Relaxed surfaces of AgAs3Ge4 (P-43m)

Miller indices refer to the conventional cell with roughly a = 5.8 Å. A slab's termination, or an adsorbate's site, needn't be the most stable one. Unless it was free, the lattice is the bulk crystal's, which may come from another functional.

A (100) slab (3 Ag, 9 As and 12 Ge atoms), relaxed in r2SCAN with the first 12 atoms held:
24
Lattice="5.8318 0 0 0 5.8318 0 0 0 30.4965" pbc="T T F"
Ge 4.433 1.399 11.633
Ge 1.399 4.433 11.633
Ag 0 0 13.032
As 2.916 2.916 13.032
Ge 1.399 1.399 14.431
Ge 4.433 4.433 14.431
As 2.916 0 15.948
As 0 2.916 15.948
Ge 4.433 1.399 17.465
Ge 1.399 4.433 17.465
Ag 0 0 18.864
As 2.916 2.916 18.864
As 2.729 3.103 7.333
Ag 0.921 4.911 7.668
Ge 1.415 1.438 8.567
Ge 4.393 4.417 8.567
As 2.954 0.024 10.124
As 5.808 2.877 10.124
Ge 1.435 1.446 20.278
Ge 4.386 4.397 20.278
As 2.91 0.005 21.787
As 5.827 2.921 21.787
Ge 4.88 0.951 23.157
Ge 0.936 4.896 23.155

A (221) slab (6 Ag, 18 As and 24 Ge atoms), relaxed in r2SCAN with the first 19 atoms held:
48
Lattice="8.2474 0 0 4.1237 12.3711 0 0 0 25.6761" pbc="T T F"
Ag 4.124 4.124 10.7
As 8.247 4.124 10.7
Ge 8.247 11.656 11.088
Ge 4.124 11.6 11.245
As 2.062 0.687 11.672
As 6.186 0.687 11.672
Ge 6.102 8.303 12.178
Ge 10.393 8.303 12.178
Ag 4.124 9.622 12.644
As 8.247 9.622 12.644
Ge 4.124 4.783 13.032
Ge 8.247 4.727 13.189
As 2.062 6.186 13.616
As 6.186 6.186 13.616
Ge 1.978 1.43 14.122
Ge 6.269 1.43 14.122
As 4.124 2.749 14.588
Ag 8.247 2.749 14.588
Ge 4.124 10.281 14.976
Ge 5.713 8.425 7.778
Ge 10.782 8.425 7.778
As 2.097 1.108 8.081
As 6.15 1.108 8.081
Ge 8.247 11.888 8.546
Ag 8.247 9.282 8.747
Ge 4.124 12.33 8.84
Ge 8.247 5.822 8.89
Ge 4.124 6.251 8.929
As 4.124 9.909 8.923
As 6.403 7.266 9.913
As 10.092 7.266 9.913
Ge 2.176 2.629 10.113
Ge 6.072 2.629 10.113
Ge 8.247 10.244 15.15
As 6.201 11.727 15.515
As 10.293 11.727 15.515
Ge 6.081 6.955 16.002
Ge 10.413 6.955 16.002
Ag 8.247 8.061 16.295
As 4.124 8.317 16.613
Ge 8.247 4.218 16.751
Ge 4.124 3.484 16.962
As 8.247 1.841 17.091
As 2.23 5.069 17.573
As 6.017 5.069 17.573
Ge 1.734 0.261 17.818
Ge 6.513 0.261 17.818
Ag 4.124 1.221 18.074

A (111) slab (4 Ag, 12 As and 16 Ge atoms), relaxed in r2SCAN with the first 16 atoms held:
32
Lattice="8.2474 0 0 4.1237 7.1425 0 0 0 25.445" pbc="T T F"
Ge 8.247 4.762 10.567
Ge 2.145 1.239 10.703
Ge 6.102 1.239 10.703
Ge 4.124 4.665 10.703
Ag 4.124 2.381 11.511
As 8.247 2.381 11.511
As 6.186 5.952 11.511
As 10.309 5.952 11.511
Ge 4.124 2.381 13.934
Ge 8.247 2.284 14.07
Ge 6.102 6 14.07
Ge 10.393 6 14.07
Ag 0 0 14.878
As 4.124 0 14.878
As 2.062 3.571 14.878
As 6.186 3.571 14.878
Ge 0 0 6.974
Ge 4.124 0.192 7.161
Ge 2.228 3.475 7.161
Ge 6.019 3.475 7.161
Ag 8.247 4.762 7.963
As 2.023 1.168 8.243
As 6.224 1.168 8.243
As 4.124 4.807 8.243
Ge 0 0 17.378
Ge 4.124 0.029 17.381
Ge 2.087 3.557 17.381
Ge 6.161 3.557 17.381
Ag 8.247 4.762 17.971
As 2.12 1.224 18.278
As 6.128 1.224 18.278
As 4.124 4.695 18.278

A (110) slab (6 Ag, 18 As and 24 Ge atoms), relaxed in r2SCAN with the first 24 atoms held:
48
Lattice="8.2474 0 0 0 11.6636 0 0 0 26.9382" pbc="T T F"
Ge 4.124 4.433 11.324
Ge 4.124 10.265 11.324
As 2.062 2.916 11.407
As 6.186 2.916 11.407
As 2.062 8.748 11.407
As 6.186 8.748 11.407
Ge 0 4.433 11.491
Ge 0 10.265 11.491
Ag 0 0 13.469
As 4.124 0 13.469
Ge 1.978 1.399 13.469
Ge 6.269 1.399 13.469
Ag 0 5.832 13.469
As 4.124 5.832 13.469
Ge 1.978 7.231 13.469
Ge 6.269 7.231 13.469
Ge 0 4.433 15.447
Ge 0 10.265 15.447
As 2.062 2.916 15.531
As 6.186 2.916 15.531
As 2.062 8.748 15.531
As 6.186 8.748 15.531
Ge 4.124 4.433 15.614
Ge 4.124 10.265 15.614
As 2.228 3.592 8.02
As 0.328 9.68 7.989
Ge 8.119 3.835 8.229
Ge 6.187 9.489 8.511
Ge 6.616 1.752 9.145
Ag 3.511 5.692 9.138
Ge 1.677 7.684 9.105
Ag 4.688 11.615 9.189
Ge 2.585 1.521 9.331
Ge 5.68 7.187 9.406
As 0.386 0.044 9.469
As 7.933 5.988 9.495
As 7.933 0.157 17.443
Ge 5.68 1.355 17.532
As 0.386 5.875 17.469
Ge 2.585 7.353 17.607
Ag 4.688 5.783 17.749
Ge 1.677 1.852 17.833
Ge 6.616 7.584 17.793
Ag 3.511 11.523 17.8
Ge 6.187 3.658 18.427
Ge 8.119 9.667 18.71
As 0.328 3.848 18.949
As 2.228 9.424 18.918
